Relaxed structures from a DFT study of Cr on Ga's site at the threading mixed (a+c) dislocation in GaN (P63mc)

They can include metastable forms and reference structures, such as a clean host or a free molecule. Learned potentials proposed many of the starting structures, and made any amorphous part.

The defect in the dipole's cell (CrGa335N336, net moment 3 μB), relaxed in r2SCAN:
672
Lattice="19.2073 -19.3712 2.4399 18.9034 19.3712 -3.2153 0 0 10.3674" pbc="T T T"
N 16.96 11.993 -1.857
N 21.711 9.214 -1.774
N 20.173 11.983 -1.753
N 23.339 11.994 -1.792
N 15.502 14.839 -1.786
N 18.737 14.767 -1.648
N 21.926 14.761 -1.632
Ga 28.04 7.447 -1.51
Ga 13.68 10.169 -1.548
Ga 26.45 10.162 -1.373
N 20.633 17.535 -1.425
N 17.458 17.569 -1.429
Ga 16.896 10.117 -1.27
Ga 15.348 12.946 -1.302
Ga 24.912 7.423 -1.203
Ga 23.3 10.158 -1.179
Ga 24.939 12.915 -1.185
Ga 26.618 4.715 -1.129
Ga 18.547 7.35 -1.139
Ga 21.757 7.387 -1.085
Ga 20.116 10.132 -1.145
Ga 18.579 12.897 -1.12
Ga 21.777 12.906 -1.086
Ga 17.166 15.696 -0.984
Ga 20.335 4.612 -0.913
Ga 23.51 4.645 -0.94
Ga 20.366 15.671 -0.931
Ga 28.591 2.088 -0.798
Ga 25.459 1.911 -0.699
Ga 19.088 18.45 -0.705
Ga 35.338 0.974 -0.621
Ga 32.203 1.261 -0.614
Ga 19.141 1.822 -0.624
Ga 22.301 1.864 -0.635
Ga 30.313 -0.509 -0.494
N 32.566 4.781 -0.375
Ga 24.218 -0.891 -0.331
Ga 27.357 -0.81 -0.348
N 7.08 4.643 -0.28
Ga 12.85 0.539 -0.127
Ga 34.168 3.783 -0.114
N 10.353 4.578 -0.112
N 8.861 7.4 -0.065
Ga 26.207 -3.632 0.005
Ga 9.882 0.841 0.03
Ga 6.733 0.912 0.04
N 31.383 -4.371 0.086
Ga 3.569 0.919 0.054
N 10.524 10.213 0.097
Ga 29.48 -3.535 0.191
N 12.118 7.329 0.22
Ga 16.79 -3.801 0.315
Ga 5.444 3.696 0.264
Ga 8.654 3.666 0.331
N 29.552 4.797 0.264
N 13.715 4.411 0.403
N 27.979 7.469 0.43
N 13.723 10.183 0.426
Ga 7.21 6.472 0.452
Ga 11.926 3.577 0.557
Ga 10.427 6.417 0.639
N 15.328 7.285 0.593
N 26.405 10.183 0.571
Ga 31.294 -6.281 0.717
N 12.201 -4.773 0.723
Ga 31.187 4.079 0.713
N 24.89 7.417 0.743
N 16.918 10.122 0.696
N 15.378 12.967 0.666
Ga 15.396 -6.589 0.831
N 26.593 4.689 0.813
N 18.565 7.33 0.824
N 20.115 10.134 0.812
N 23.278 10.166 0.771
N 18.575 12.916 0.84
N 24.895 12.946 0.764
N 10.641 -7.438 0.881
N 17.128 4.505 0.928
Ga 29.605 6.603 0.881
N 21.759 7.374 0.869
Ga 12.081 9.21 0.867
N 21.751 12.928 0.868
N 33.489 -1.656 1.019
N 20.362 4.58 1.047
N 23.522 4.621 1.011
Ga 13.672 6.291 1.018
N 17.139 15.724 0.977
N 20.328 15.703 1.026
Ga 28.017 9.273 1.058
Ga 13.696 12.055 1.082
N 7.55 -7.388 1.234
Ga 13.844 -4.065 1.183
N 28.647 2.007 1.152
Ga 15.276 9.176 1.194
N 19.044 18.492 1.249
Ga 12.274 -6.585 1.332
N 9.225 -4.666 1.265
Ga 33.141 -3.543 1.254
N 35.358 1.026 1.339
N 32.237 1.337 1.326
N 19.168 1.779 1.335
N 22.333 1.832 1.322
N 25.495 1.873 1.259
Ga 26.501 6.532 1.312
Ga 24.878 9.249 1.34
N 30.297 -0.532 1.431
N 16.011 1.635 1.353
Ga 28.193 3.835 1.404
Ga 16.951 6.4 1.406
Ga 18.51 9.198 1.407
Ga 16.937 11.979 1.36
Ga 23.341 11.991 1.441
Ga 15.459 14.797 1.421
Ga 10.691 -9.241 1.497
N 6.161 -4.608 1.495
Ga 20.189 6.449 1.549
Ga 23.37 6.478 1.518
Ga 21.717 9.224 1.456
Ga 20.159 11.975 1.473
N 11.201 -1.986 1.562
N 24.242 -0.927 1.623
N 27.373 -0.854 1.6
Ga 15.608 3.508 1.589
Ga 18.709 14.743 1.574
Ga 21.906 14.745 1.597
N 8.058 -1.85 1.683
N 14.763 -1.366 1.703
N 17.903 -1.06 1.721
N 21.081 -0.967 1.658
Ga 18.81 3.651 1.744
Ga 25.136 3.731 1.678
Ga 9.163 -6.505 1.778
Ga 10.83 -3.824 1.847
N 4.897 -1.833 1.761
Ga 35.146 -0.858 1.758
N 12.832 0.569 1.803
Ga 21.997 3.696 1.767
N 34.142 3.864 1.82
Ga 17.433 17.533 1.795
Ga 20.604 17.512 1.802
N 23.029 -3.714 1.935
Ga 32.113 -0.585 1.891
N 19.871 -3.752 2.016
N 26.235 -3.675 1.965
N 3.595 0.942 2.009
N 6.758 0.94 1.994
N 9.897 0.883 1.982
Ga 23.97 0.948 2.039
Ga 27.155 1.032 1.979
Ga 30.357 1.471 2.023
N 23.069 -14.725 2.124
Ga 7.767 -3.709 2.133
N 29.508 -3.56 2.133
Ga 17.67 0.828 2.103
Ga 20.806 0.908 2.075
Ga 33.849 2.011 2.132
N 19.899 -14.722 2.193
N 21.621 -6.489 2.183
N 24.815 -6.461 2.161
Ga 14.654 0.576 2.249
N 5.47 3.72 2.222
N 21.629 -11.981 2.269
N 24.827 -11.968 2.25
N 23.268 -9.226 2.257
N 26.486 -9.197 2.314
N 28.057 -6.402 2.307
N 16.769 -3.884 2.252
Ga 4.633 -3.692 2.256
Ga 29.048 -1.67 2.334
N 8.685 3.7 2.294
N 16.782 -14.658 2.387
N 18.473 -11.97 2.432
N 20.092 -9.248 2.357
N 18.472 -6.54 2.369
Ga 19.554 -1.886 2.435
Ga 22.716 -1.842 2.375
Ga 25.88 -1.792 2.363
Ga 12.878 -1.401 2.404
Ga 9.706 -1.003 2.384
N 7.233 6.49 2.413
Ga 19.609 -18.453 2.53
Ga 16.391 -2.037 2.531
Ga 3.349 -0.924 2.492
Ga 6.522 -0.931 2.452
N 11.959 3.598 2.516
N 31.065 3.758 2.528
N 16.935 -9.258 2.618
N 10.463 6.434 2.606
Ga 21.476 -15.685 2.726
N 31.346 -6.287 2.7
Ga 21.489 -4.624 2.683
Ga 24.665 -4.585 2.653
Ga 11.563 1.701 2.714
Ga 2.046 1.846 2.736
Ga 8.386 1.819 2.725
Ga 5.213 1.851 2.712
Ga 18.337 -15.677 2.841
N 15.334 -11.937 2.753
Ga 23.236 -7.372 2.837
N 15.338 -6.561 2.769
Ga 27.926 -4.496 2.76
N 29.543 6.538 2.82
N 12.116 9.203 2.84
Ga 20.062 -12.92 2.942
Ga 23.223 -12.907 2.852
Ga 21.696 -10.154 2.935
Ga 24.874 -10.124 2.907
Ga 20.087 -7.411 2.947
Ga 26.442 -7.324 2.89
Ga 18.386 -4.685 2.854
Ga 7.1 4.616 2.941
Ga 32.671 4.682 2.872
Ga 28.085 -10.108 3.033
N 13.785 -9.241 3.01
N 13.725 -3.781 3.001
N 13.733 6.302 2.997
N 27.968 9.242 2.999
Ga 18.551 -10.164 3.117
Ga 29.679 -7.265 3.131
Ga 10.359 4.535 3.1
N 13.712 12.073 3.058
Ga 16.938 -12.887 3.179
N 12.202 -11.896 3.2
Ga 16.966 -7.441 3.233
N 33.131 -3.534 3.215
Ga 8.85 7.384 3.152
N 15.305 9.176 3.166
N 12.212 -6.528 3.271
Ga 15.316 -4.723 3.326
N 28.095 3.741 3.342
N 26.445 6.486 3.256
N 24.85 9.232 3.287
Ga 10.487 10.203 3.308
N 16.955 11.996 3.326
Ga 15.412 -10.145 3.447
N 10.635 -9.208 3.438
Ga 31.398 -4.44 3.384
N 16.976 6.381 3.372
Ga 12.078 7.304 3.43
N 18.524 9.195 3.369
N 21.71 9.214 3.409
N 20.171 11.984 3.431
N 23.338 11.994 3.392
N 15.475 14.845 3.396
N 15.538 3.521 3.525
Ga 29.697 4.743 3.509
N 20.178 6.426 3.506
N 23.336 6.446 3.469
N 18.73 14.767 3.536
Ga 13.829 -12.804 3.596
N 25.068 3.678 3.625
Ga 13.756 4.422 3.641
Ga 13.676 10.17 3.638
N 21.924 14.762 3.552
Ga 13.838 -7.446 3.668
N 9.103 -6.464 3.721
N 35.107 -0.82 3.711
N 18.766 3.62 3.702
N 21.945 3.654 3.721
Ga 28.04 7.447 3.674
N 10.734 -3.74 3.783
N 32.085 -0.576 3.828
Ga 15.294 7.293 3.804
Ga 26.45 10.162 3.811
N 20.631 17.534 3.759
N 17.454 17.569 3.754
Ga 12.264 -10.109 3.868
N 27.085 0.973 3.939
Ga 16.894 10.119 3.914
Ga 15.341 12.948 3.881
Ga 12.349 -4.729 3.969
N 20.751 0.859 4.028
N 23.904 0.894 3.995
N 30.29 1.351 3.961
Ga 18.547 7.35 4.045
Ga 24.912 7.423 3.981
Ga 20.115 10.132 4.038
Ga 23.3 10.158 4.005
Ga 24.939 12.915 3.999
Ga 10.707 -7.418 4.126
N 7.7 -3.66 4.079
N 17.62 0.787 4.053
N 33.84 2.089 4.081
Ga 17.082 4.556 4.141
Ga 26.618 4.715 4.054
Ga 21.757 7.387 4.098
Ga 18.576 12.898 4.064
Ga 21.776 12.906 4.098
N 4.581 -3.653 4.207
Ga 33.466 -1.737 4.24
N 14.616 0.549 4.182
Ga 23.509 4.646 4.244
Ga 17.157 15.697 4.198
N 22.661 -1.893 4.329
N 25.826 -1.849 4.317
N 28.97 -1.761 4.288
N 12.824 -1.326 4.34
N 9.646 -0.951 4.344
Ga 20.334 4.612 4.271
Ga 20.363 15.671 4.253
N 19.502 -1.94 4.39
N 3.298 -0.883 4.446
N 6.463 -0.884 4.407
Ga 28.59 2.086 4.386
N 19.632 -18.422 4.486
Ga 7.576 -7.387 4.475
Ga 9.254 -4.692 4.509
N 16.387 -2.115 4.482
Ga 22.3 1.864 4.548
Ga 25.457 1.91 4.484
Ga 19.086 18.45 4.479
N 21.436 -4.666 4.634
N 24.63 -4.622 4.611
Ga 35.336 0.972 4.562
Ga 32.202 1.258 4.571
Ga 15.987 1.712 4.575
Ga 19.14 1.822 4.559
N 21.494 -15.662 4.68
Ga 6.153 -4.624 4.731
N 27.9 -4.552 4.725
Ga 30.31 -0.517 4.69
N 11.5 1.784 4.672
N 1.997 1.887 4.69
N 5.169 1.891 4.667
N 8.345 1.867 4.681
N 18.342 -15.645 4.791
N 23.232 -12.891 4.806
N 23.214 -7.389 4.792
N 18.309 -4.743 4.799
Ga 11.149 -2.072 4.795
Ga 27.354 -0.811 4.832
N 32.566 4.782 4.809
N 20.054 -12.904 4.891
N 21.681 -10.153 4.886
N 24.879 -10.122 4.865
N 20.041 -7.432 4.894
N 26.443 -7.343 4.853
Ga 8.027 -1.884 4.909
Ga 14.734 -1.284 4.94
Ga 17.882 -0.998 4.943
Ga 21.055 -0.928 4.884
Ga 24.215 -0.891 4.852
N 7.08 4.643 4.903
N 28.109 -10.109 4.999
Ga 4.868 -1.855 4.989
N 16.909 -12.864 5.12
N 18.516 -10.164 5.062
N 29.715 -7.282 5.108
Ga 12.849 0.539 5.057
Ga 34.167 3.783 5.069
N 10.353 4.579 5.071
N 8.862 7.402 5.12
Ga 18.095 -17.508 5.249
N 16.898 -7.472 5.175
Ga 19.857 -3.712 5.248
Ga 23.003 -3.68 5.162
Ga 26.201 -3.635 5.185
Ga 9.882 0.842 5.214
Ga 3.569 0.919 5.237
Ga 6.733 0.912 5.224
N 15.199 -4.814 5.264
N 31.298 -4.389 5.322
N 10.524 10.219 5.281
Ga 19.953 -14.757 5.428
Ga 23.105 -14.752 5.353
N 15.356 -10.162 5.388
Ga 21.62 -6.463 5.415
Ga 24.796 -6.432 5.387
Ga 29.448 -3.54 5.392
Ga 5.444 3.696 5.447
N 29.551 4.798 5.448
N 12.118 7.331 5.404
N 13.762 -12.845 5.536
Ga 21.66 -11.992 5.502
Ga 24.838 -11.977 5.476
Ga 23.273 -9.216 5.486
Ga 26.472 -9.19 5.536
Ga 28.017 -6.374 5.525
Ga 16.79 -3.801 5.498
Ga 8.654 3.666 5.515
Ga 16.857 -14.709 5.628
Ga 20.118 -9.24 5.594
N 13.763 -7.481 5.609
Ga 18.493 -6.512 5.61
N 13.715 4.412 5.587
Ga 7.211 6.472 5.636
N 27.979 7.47 5.614
N 13.723 10.189 5.61
Ga 18.525 -11.988 5.671
Ga 11.926 3.578 5.741
N 12.201 -10.138 5.808
Ga 10.428 6.418 5.823
N 15.328 7.287 5.777
N 26.405 10.183 5.755
N 15.383 12.971 5.847
Ga 16.983 -9.269 5.859
Ga 31.267 -6.283 5.926
N 12.201 -4.773 5.907
Ga 31.187 4.08 5.897
N 24.89 7.418 5.927
N 16.918 10.123 5.879
N 24.895 12.946 5.948
Ga 15.399 -11.974 5.994
Ga 15.396 -6.589 6.014
N 26.592 4.689 5.996
N 18.565 7.331 6.008
N 20.115 10.134 5.995
N 23.278 10.166 5.955
N 18.576 12.916 6.024
N 10.641 -7.438 6.065
N 17.128 4.506 6.112
Ga 29.604 6.604 6.065
N 21.759 7.374 6.053
Ga 12.082 9.214 6.051
N 21.752 12.928 6.051
N 33.479 -1.677 6.209
N 20.361 4.58 6.231
N 23.521 4.622 6.195
Ga 13.671 6.293 6.202
Ga 28.017 9.273 6.242
N 17.146 15.727 6.158
N 20.33 15.703 6.209
Ga 13.842 -9.271 6.253
N 28.644 2.008 6.336
Ga 13.694 12.073 6.262
Ga 12.271 -11.935 6.442
N 7.55 -7.388 6.418
N 9.224 -4.666 6.449
Ga 13.844 -4.065 6.367
N 25.492 1.875 6.443
Ga 15.275 9.179 6.377
N 19.046 18.492 6.433
Ga 12.274 -6.585 6.515
Ga 33.112 -3.555 6.468
N 35.355 1.023 6.521
N 32.235 1.333 6.51
N 16.011 1.636 6.536
N 19.167 1.779 6.519
N 22.331 1.832 6.506
Ga 26.5 6.532 6.495
Ga 24.878 9.249 6.524
Ga 16.937 11.98 6.543
N 30.289 -0.533 6.615
Ga 28.192 3.836 6.587
Ga 16.951 6.401 6.589
Ga 18.51 9.198 6.591
Ga 21.717 9.224 6.639
Ga 23.341 11.991 6.625
Ga 15.472 14.796 6.613
Ga 10.691 -9.241 6.681
N 6.16 -4.608 6.679
N 11.201 -1.986 6.745
Ga 20.189 6.45 6.733
Ga 23.37 6.479 6.702
Ga 20.16 11.975 6.657
N 21.078 -0.967 6.841
N 24.236 -0.925 6.807
N 27.36 -0.846 6.781
Ga 15.608 3.508 6.773
Ga 18.712 14.743 6.757
Ga 21.907 14.745 6.781
N 4.897 -1.833 6.945
N 8.058 -1.85 6.867
N 14.762 -1.366 6.887
N 17.901 -1.06 6.905
Ga 35.141 -0.861 6.939
Ga 18.81 3.651 6.928
Ga 25.135 3.733 6.862
Ga 9.163 -6.505 6.961
Ga 10.829 -3.824 7.031
N 12.832 0.569 6.987
Ga 21.996 3.697 6.95
N 34.141 3.863 7.003
Ga 17.436 17.533 6.979
Ga 20.606 17.512 6.986
N 23.021 -3.713 7.119
N 26.212 -3.674 7.145
Ga 32.107 -0.588 7.072
N 18.045 -17.46 7.202
N 19.868 -3.752 7.199
N 3.594 0.942 7.193
N 6.757 0.94 7.178
N 9.897 0.883 7.166
Ga 23.967 0.949 7.223
Ga 27.15 1.036 7.162
Ga 30.354 1.467 7.204
N 23.069 -14.725 7.308
N 24.811 -6.461 7.345
Ga 7.766 -3.709 7.317
N 29.436 -3.543 7.311
Ga 17.67 0.828 7.287
Ga 20.805 0.909 7.259
Ga 33.847 2.01 7.315
N 19.899 -14.723 7.377
N 24.827 -11.968 7.434
N 23.267 -9.227 7.44
N 21.619 -6.49 7.367
N 16.767 -3.884 7.435
Ga 4.631 -3.692 7.439
Ga 14.654 0.576 7.433
N 5.47 3.72 7.405
N 21.629 -11.982 7.453
N 20.091 -9.249 7.541
N 26.485 -9.197 7.498
N 28.05 -6.397 7.491
Ga 25.872 -1.791 7.545
Ga 29.026 -1.666 7.514
N 8.685 3.7 7.477
N 16.782 -14.658 7.571
N 18.473 -11.97 7.616
N 18.471 -6.54 7.553
Ga 19.553 -1.886 7.619
Ga 22.712 -1.841 7.559
Ga 12.878 -1.401 7.588
Ga 9.706 -1.003 7.568
Ga 6.521 -0.931 7.635
N 7.234 6.491 7.596
Ga 19.608 -18.453 7.714
Ga 16.39 -2.037 7.714
Ga 3.348 -0.924 7.676
N 11.959 3.598 7.699
N 31.065 3.759 7.711
N 16.935 -9.258 7.801
Ga 24.653 -4.585 7.837
N 10.464 6.434 7.79
Ga 21.476 -15.685 7.91
N 15.333 -11.937 7.936
N 31.344 -6.262 7.912
Ga 21.485 -4.625 7.867
Ga 27.895 -4.488 7.943
Ga 11.563 1.701 7.897
Ga 2.045 1.846 7.92
Ga 8.385 1.819 7.908
Ga 5.213 1.851 7.896
Ga 18.336 -15.678 8.025
Ga 23.223 -12.908 8.036
Ga 23.234 -7.373 8.021
N 15.338 -6.562 7.953
Ga 18.385 -4.685 8.038
N 29.543 6.538 8.004
N 12.118 9.204 8.024
Ga 20.062 -12.92 8.126
Ga 21.695 -10.155 8.119
Ga 24.873 -10.125 8.091
Ga 20.086 -7.412 8.131
Ga 26.439 -7.325 8.073
Ga 7.1 4.616 8.125
Ga 32.671 4.683 8.056
Ga 28.085 -10.106 8.217
N 13.785 -9.241 8.194
N 13.725 -3.781 8.185
N 13.733 6.301 8.18
N 27.968 9.242 8.183
N 13.728 12.069 8.237
Ga 18.551 -10.164 8.301
Ga 29.677 -7.257 8.32
Ga 10.359 4.535 8.284
Ga 8.851 7.385 8.336
N 15.308 9.174 8.349
Ga 16.938 -12.887 8.363
N 12.202 -11.896 8.383
Ga 16.966 -7.442 8.416
N 33.119 -3.557 8.449
N 26.446 6.487 8.439
N 12.212 -6.529 8.455
Ga 15.315 -4.723 8.51
Cr 31.318 -4.351 8.518
N 28.095 3.742 8.526
N 24.851 9.231 8.47
Ga 10.491 10.204 8.492
Ga 15.412 -10.145 8.63
N 10.635 -9.208 8.622
N 16.977 6.38 8.555
Ga 12.079 7.304 8.613
N 18.525 9.194 8.552
N 15.538 3.521 8.709
Ga 29.698 4.743 8.693
N 20.179 6.425 8.69
N 23.337 6.446 8.652
Ga 13.829 -12.803 8.779
N 25.069 3.678 8.809
Ga 13.757 4.422 8.825
Ga 13.838 -7.446 8.852
N 9.104 -6.464 8.905
N 35.113 -0.818 8.891
N 18.766 3.62 8.886
N 21.946 3.653 8.905
N 10.734 -3.74 8.966
N 32.086 -0.575 9.007
Ga 15.295 7.293 8.987
Ga 12.264 -10.108 9.052
N 27.087 0.974 9.123
N 30.292 1.355 9.144
Ga 12.349 -4.729 9.152
N 17.621 0.787 9.236
N 20.751 0.859 9.212
N 23.906 0.895 9.179
Ga 10.707 -7.418 9.309
N 7.701 -3.66 9.263
N 33.842 2.089 9.264
Ga 17.083 4.556 9.325
N 4.582 -3.653 9.391
Ga 33.474 -1.723 9.432
N 14.617 0.549 9.366
N 22.663 -1.893 9.514
N 25.831 -1.848 9.502
N 28.976 -1.754 9.476
N 12.824 -1.326 9.524
N 9.647 -0.951 9.528
N 19.503 -1.94 9.574
N 3.299 -0.883 9.63
N 6.464 -0.884 9.591
N 19.63 -18.423 9.67
Ga 7.576 -7.387 9.659
Ga 9.254 -4.692 9.692
N 16.388 -2.115 9.665
N 21.438 -4.665 9.819
N 24.636 -4.62 9.797
Ga 15.987 1.711 9.759
N 21.494 -15.662 9.863
Ga 6.154 -4.624 9.915
N 27.913 -4.546 9.921
N 11.5 1.784 9.855
N 1.998 1.887 9.874
N 5.169 1.891 9.851
N 8.345 1.867 9.865
N 18.342 -15.646 9.974
N 23.232 -12.891 9.99
N 24.88 -10.121 10.049
N 23.216 -7.388 9.976
N 26.447 -7.341 10.037
N 18.31 -4.742 9.983
Ga 11.149 -2.072 9.979
N 20.055 -12.904 10.075
N 21.681 -10.152 10.07
N 20.042 -7.431 10.078
Ga 8.027 -1.884 10.093
Ga 14.734 -1.284 10.124
Ga 17.882 -0.998 10.126
Ga 21.057 -0.928 10.068
N 18.516 -10.164 10.246
N 28.111 -10.106 10.183
Ga 4.869 -1.855 10.173
N 16.909 -12.864 10.304
N 29.723 -7.277 10.294
Ga 23.006 -3.679 10.347
Ga 18.093 -17.509 10.432
N 16.899 -7.472 10.359
N 15.199 -4.814 10.448
Ga 19.858 -3.712 10.432
Ga 23.105 -14.752 10.537
Ga 19.952 -14.758 10.611
N 15.356 -10.162 10.572
Ga 21.621 -6.463 10.599
Ga 24.798 -6.432 10.571
N 13.762 -12.845 10.719
Ga 21.66 -11.992 10.686
Ga 24.838 -11.976 10.66
Ga 23.274 -9.216 10.67
Ga 26.473 -9.188 10.72
Ga 28.022 -6.373 10.71
Ga 16.857 -14.71 10.811
Ga 20.118 -9.24 10.777
N 13.764 -7.481 10.792
Ga 18.494 -6.512 10.794
Ga 18.525 -11.989 10.855
N 12.202 -10.138 10.991
Ga 16.983 -9.269 11.043
Ga 15.4 -11.974 11.178
Ga 13.842 -9.271 11.437
Ga 12.271 -11.934 11.626
N 18.046 -17.459 12.386
